Relaxed surfaces of LuSeBr (Pmmn)

Miller indices refer to the conventional cell with roughly a = 4.1 Å, b = 5.5 Å, c = 8.1 Å. A slab's termination, or an adsorbate's site, needn't be the most stable one. Unless it was free, the lattice is the bulk crystal's, which may come from another functional.

A (001) slab (4 Br, 4 Lu and 4 Se atoms), relaxed in r2SCAN+rVV10:
12
Lattice="3.9856 0 0 0 5.5242 0 0 0 29.1357" pbc="T T F"
Br 2.989 1.381 7.598
Lu 0.996 1.381 9.494
Se 0.996 4.143 9.76
Se 2.989 1.381 11.461
Lu 2.989 4.143 11.724
Br 0.996 4.143 13.615
Br 2.989 1.381 15.521
Lu 0.996 1.381 17.412
Se 0.996 4.143 17.675
Se 2.989 1.381 19.376
Lu 2.989 4.143 19.641
Br 0.996 4.143 21.538

A (001) slab (6 Br, 6 Lu and 6 Se atoms), relaxed in r2SCAN+rVV10 with the first 8 atoms held:
18
Lattice="3.9856 0 0 0 5.5242 0 0 0 37.0374" pbc="T T F"
Br 0.996 4.143 13.614
Br 2.989 1.381 15.522
Lu 0.996 1.381 17.414
Se 0.996 4.143 17.658
Se 2.989 1.381 19.38
Lu 2.989 4.143 19.624
Br 0.996 4.143 21.516
Br 2.989 1.381 23.423
Br 2.989 1.381 7.598
Lu 0.996 1.381 9.494
Se 0.996 4.143 9.76
Se 2.989 1.381 11.461
Lu 2.989 4.143 11.724
Lu 0.996 1.381 25.314
Se 0.996 4.143 25.577
Se 2.989 1.381 27.278
Lu 2.989 4.143 27.543
Br 0.996 4.143 29.439
